Relaxed structures: R-3c Ga2O3(0001) on P3121 AlPO4(0001)

2 cells of Ga2O3(0001) on 2 of AlPO4(0001), with [1-210] along [2-1-10]; the film is strained by −1.9% and −1.9% in the plane and +1.5% along its normal. The learned potential PET-MAD placed the film on the substrate, for up to three pairs of terminations. DFT then relaxed up to 6 Å on each side of the interface, with the rest of the substrate held and the rest of the film rigid, and the same atoms of each slab alone.

The interface (12 Al, 32 Ga, 96 O and 12 P atoms), relaxed in r2SCAN+rVV10:
152
Lattice="-2.446 4.2365 0 -7.3379 -4.2365 0 0 0 53.76" pbc="T T F"
O -7.253 0.199 7.332
O -1.966 0.262 7.59
O -8.403 -1.627 8.715
O -3.708 -1.406 8.685
P -7.622 -0.267 8.656
P -2.92 -0.179 8.746
Al -0.705 0.899 8.675
O -6.313 -3.398 9.284
O -3.616 1.078 9.291
O -6.567 -0.412 9.779
O -1.594 -0.312 9.823
Al -6.031 -1.939 10.466
Al -3.649 2.307 10.51
O -4.549 -1.753 11.299
O -2.12 2.515 11.307
O -7.143 -2.449 11.739
O -4.676 1.803 11.812
P -6.07 1.966 12.391
P -1.183 1.973 12.379
O -6.548 0.618 12.914
O -1.656 0.618 12.914
O -8.492 -1.275 13.547
O -3.6 -1.275 13.547
Al -7.527 0 14.216
Al -2.635 0 14.216
O -6.046 -2.962 14.885
O -3.6 1.275 14.885
O -6.548 -0.618 15.519
O -1.656 -0.618 15.519
P -6.019 -1.952 16.03
P -3.573 2.284 16.03
O -4.599 -1.743 16.541
O -2.153 2.494 16.541
O -6.88 -2.48 17.175
O -4.434 1.756 17.175
Al -6.021 1.955 17.844
Al -1.129 1.955 17.844
O -6.642 0.482 18.513
O -1.75 0.481 18.513
O -8.421 -1.125 19.146
O -3.529 -1.125 19.146
P -7.529 0 19.658
P -2.638 0 19.658
O -5.975 -3.111 20.169
O -3.529 1.125 20.169
O -6.642 -0.482 20.802
O -1.75 -0.481 20.802
Al -6.021 -1.955 21.471
Al -3.575 2.282 21.471
O -4.434 -1.756 22.14
O -1.988 2.48 22.14
O -7.045 -2.494 22.774
O -4.599 1.743 22.774
P -8.463 -2.264 23.295
P -6.024 1.934 23.287
O -6.522 0.582 23.797
O -1.673 0.642 23.814
O -8.487 -1.252 24.443
O -3.615 -1.293 24.436
Al -7.486 -0.004 25.14
Al -2.69 0.02 25.075
O -5.892 -2.852 25.73
O -3.773 1.222 25.737
O -1.672 -0.611 26.357
O -6.636 -0.644 26.521
P -3.709 2.251 26.864
P -6.015 -1.968 26.974
O -2.317 2.242 27.525
O -4.65 -1.653 27.6
O -6.889 -2.709 27.983
O -4.621 1.83 28.052
Al -3.563 -1.703 28.974
Ga -2.719 1.572 29.22
O -3.155 -0.155 29.733
Ga -6.687 -2.898 29.794
O -5.722 -1.424 30.344
O -1.12 1.358 30.316
O -8.335 -0.177 30.374
O -6.013 1.532 30.393
O -3.279 2.74 30.457
Ga -1.849 -0.187 31.249
Ga -6.657 -0.041 31.155
Ga -1.798 2.776 31.691
Ga -4.377 -1.598 31.791
O -7.464 -1.415 32.605
O -2.658 -1.377 32.594
O -5.216 -0.087 32.568
O -0.362 -0.12 32.645
O -2.583 1.177 32.574
O -7.504 1.157 32.673
Ga -4.28 1.324 33.427
Ga -6.772 -2.939 33.487
Ga -6.756 -0.109 34.025
Ga -1.867 -0.093 34.033
O -6.01 -1.633 34.878
O -8.454 0.016 34.893
O -3.565 0.021 34.873
O -5.789 1.309 34.862
O -0.909 1.307 34.889
O -3.566 2.594 34.859
Ga -4.31 -1.518 35.724
Ga -1.864 2.719 35.724
Ga -6.756 -2.93 36.287
Ga -4.31 1.307 36.287
O -5.054 -2.805 37.14
O -7.714 -1.518 37.141
O -2.822 -1.518 37.141
O -5.055 -0.23 37.138
O -2.608 1.432 37.14
O -2.609 4.007 37.138
Ga -6.756 -0.105 37.993
Ga -1.864 -0.105 37.993
Ga -4.309 -1.518 38.556
Ga -1.863 2.719 38.556
O -6.01 -1.394 39.411
O -8.244 -0.105 39.409
O -3.352 -0.105 39.409
O -6.013 1.182 39.409
O -1.121 1.182 39.409
O -3.564 2.842 39.411
Ga -6.756 -2.93 40.263
Ga -4.31 1.306 40.263
Ga -6.756 -0.106 40.826
Ga -1.864 -0.106 40.826
O -5.268 -2.93 41.681
O -7.501 -1.642 41.678
O -5.054 0.02 41.679
O -0.162 0.02 41.679
O -2.822 1.306 41.681
O -5.055 2.595 41.678
Ga -4.31 -1.517 42.536
Ga -1.864 2.719 42.536
Ga -6.756 -2.929 43.084
Ga -4.31 1.307 43.084
O -5.824 -1.508 43.956
O -8.436 -0.21 43.956
O -3.544 -0.21 43.956
O -6.005 1.402 43.958
O -1.113 1.403 43.958
O -3.378 2.728 43.956
Ga -6.756 -0.105 44.97
Ga -1.864 -0.105 44.97
Ga -4.311 -1.517 45.307
Ga -1.865 2.72 45.307
O -7.578 -1.382 46.235
O -2.686 -1.382 46.235
O -5.24 -0.179 46.238
O -0.348 -0.179 46.238
O -7.451 1.245 46.236
O -2.559 1.245 46.236
Ga -6.756 -2.929 46.416
Ga -4.31 1.307 46.416

The strained slab of R-3c Ga2O3(0001) alone (32 Ga and 48 O atoms), relaxed in r2SCAN+rVV10:
80
Lattice="-2.446 4.2365 0 -7.3379 -4.2365 0 0 0 30.24" pbc="T T F"
Ga -6.755 -2.932 7.02
Ga -4.309 1.305 7.019
O -5.826 -1.443 7.163
O -8.377 -0.244 7.163
O -3.485 -0.244 7.163
O -6.062 1.365 7.163
O -1.17 1.365 7.164
O -3.38 2.793 7.163
Ga -6.755 -0.107 8.095
Ga -1.863 -0.108 8.095
Ga -4.309 -1.52 8.429
Ga -1.863 2.717 8.429
O -7.52 -1.418 9.439
O -2.628 -1.418 9.44
O -5.237 -0.115 9.44
O -0.345 -0.114 9.44
O -7.508 1.211 9.439
O -2.615 1.211 9.44
Ga -6.755 -2.932 10.324
Ga -4.309 1.304 10.324
Ga -6.755 -0.107 10.857
Ga -1.863 -0.108 10.857
O -6.015 -1.638 11.718
O -8.45 0.016 11.719
O -3.558 0.017 11.719
O -5.799 1.3 11.718
O -0.908 1.299 11.719
O -3.569 2.598 11.718
Ga -4.309 -1.52 12.566
Ga -1.863 2.717 12.566
Ga -6.755 -2.931 13.129
Ga -4.309 1.305 13.129
O -5.053 -2.806 13.982
O -7.713 -1.52 13.984
O -2.821 -1.52 13.984
O -5.054 -0.231 13.981
O -2.607 1.43 13.982
O -2.608 4.005 13.981
Ga -6.755 -0.107 14.836
Ga -1.863 -0.107 14.836
Ga -4.309 -1.52 15.399
Ga -1.863 2.717 15.399
O -6.009 -1.396 16.253
O -8.243 -0.106 16.251
O -3.351 -0.106 16.251
O -6.012 1.18 16.252
O -1.12 1.181 16.252
O -3.563 2.84 16.253
Ga -6.755 -2.932 17.106
Ga -4.309 1.305 17.106
Ga -6.755 -0.107 17.669
Ga -1.863 -0.107 17.669
O -5.267 -2.932 18.523
O -7.5 -1.643 18.52
O -5.053 0.018 18.521
O -0.161 0.018 18.521
O -2.821 1.304 18.523
O -5.054 2.593 18.52
Ga -4.31 -1.519 19.379
Ga -1.864 2.718 19.379
Ga -6.755 -2.931 19.927
Ga -4.309 1.305 19.927
O -5.823 -1.51 20.799
O -8.436 -0.212 20.799
O -3.544 -0.212 20.799
O -6.004 1.401 20.801
O -1.112 1.401 20.801
O -3.377 2.727 20.799
Ga -6.755 -0.107 21.813
Ga -1.863 -0.107 21.813
Ga -4.31 -1.519 22.149
Ga -1.864 2.718 22.149
O -7.578 -1.384 23.078
O -2.686 -1.384 23.078
O -5.239 -0.18 23.081
O -0.347 -0.18 23.081
O -7.451 1.243 23.078
O -2.558 1.243 23.078
Ga -6.755 -2.931 23.259
Ga -4.309 1.306 23.259
